Relaxed point defects in Dy2O3 (Ia-3)

Each is one defect in a periodic cell, named by the atoms that it adds and removes. Nearby atoms may have rearranged, and its site needn't be the most stable one. Unless it was free, the lattice is the bulk crystal's, which may come from another functional.

Nb in place of one Dy atom (Dy31NbO48, charge -2, atomic moments summing to 1.9 μB), relaxed in HSE06:
80
Lattice="0 0 -10.5978 0 10.5978 0 10.5978 0 0" pbc="T T T"
Dy 7.96 7.63 -10.596
Nb 0.131 0.133 -10.468
Dy 2.521 2.898 -10.482
O 3.934 1.399 -9.631
O 6.782 3.929 -9.559
O 1.484 6.678 -9.571
O 9.115 9.235 -9.527
O 9.437 1.539 -9.2
O 0.968 3.934 -9.201
O 6.333 6.806 -9.228
O 4.251 9.134 -9.236
O 6.677 1.029 -9.115
O 3.9 4.251 -9.095
O 9.199 6.357 -9.124
O 1.398 9.438 -9.062
Dy 5.304 2.645 -8.32
Dy 10.584 7.966 -8.308
Dy 2.897 0.117 -8.079
Dy 8.314 0.002 -7.976
Dy 2.278 5.304 -7.955
Dy 7.603 5.299 -7.955
Dy 0.117 2.521 -7.702
Dy 5.269 7.98 -7.607
O 9.22 4.269 -6.797
O 3.918 6.352 -6.79
O 6.671 9.551 -6.796
O 1.398 0.969 -6.666
O 4.25 1.505 -6.699
O 6.351 3.81 -6.681
O 1.041 6.782 -6.672
O 9.542 9.095 -6.659
O 9.133 1.364 -6.348
O 1.505 3.901 -6.349
O 6.779 6.676 -6.347
O 3.801 9.221 -6.332
Dy 2.644 2.279 -5.296
Dy 7.978 2.993 -5.329
Dy 5.291 5.292 -5.308
Dy 10.595 5.273 -5.319
Dy 2.644 7.604 -5.301
Dy 7.942 8.292 -5.302
Dy 5.28 10.596 -5.327
Dy 10.589 10.589 -5.278
O 6.805 1.372 -4.266
O 9.105 6.668 -4.259
O 3.808 3.919 -4.248
O 1.475 9.2 -4.243
O 1.029 1.485 -3.922
O 9.55 3.804 -3.928
O 4.253 6.78 -3.924
O 6.34 9.106 -3.932
O 3.927 1.041 -3.817
O 6.675 4.254 -3.82
O 1.371 6.334 -3.794
O 9.211 9.526 -3.796
Dy 5.298 2.645 -2.996
Dy 0.003 7.961 -2.969
Dy 8.291 5.298 -2.657
Dy 7.63 0.004 -2.639
Dy 2.992 5.271 -2.621
Dy 2.291 10.585 -2.634
Dy 0.001 2.624 -2.285
Dy 5.297 7.943 -2.307
O 9.235 1.072 -1.483
O 1.363 4.252 -1.467
O 6.668 6.341 -1.494
O 3.94 9.543 -1.505
O 6.357 1.476 -1.4
O 4.268 3.802 -1.38
O 9.526 6.803 -1.388
O 1.072 9.116 -1.365
O 1.537 1.399 -1.162
O 9.094 3.941 -1.058
O 6.803 9.212 -1.074
O 3.803 6.671 -1.05
Dy 7.965 2.291 -0.015
Dy 5.272 5.281 -0.004
Dy 10.588 5.321 -0.01
Dy 2.623 8.314 -0.001
Dy 5.321 10.59 -0.011
